Relaxed crystal structures

CsN2 (Immm), relaxed in r2SCAN:
{"group": "Immm", "cell": {"a": 4.235, "b": 4.991, "c": 7.337}, "sites": [["Cs", "2a", 0, 0, 0], ["N", "4i", 0, 0, 0.421]]}

BaN2 (C2/c), no spin, relaxed in r2SCAN:
{"group": "C2/c", "cell": {"a": 7.134, "b": 4.41, "c": 7.293, "beta": 104.97}, "sites": [["Ba", "4e", 0, 0.2052, 0.25], ["N", "8f", 0.2029, 0.3533, 0.9551]]}

BaN2 (C2/c), relaxed in PBEsol:
{"group": "C2/c", "cell": {"a": 7.063, "b": 4.344, "c": 7.182, "beta": 104.8}, "sites": [["Ba", "4e", 0, 0.2027, 0.25], ["N", "8f", 0.2023, 0.3553, 0.9548]]}
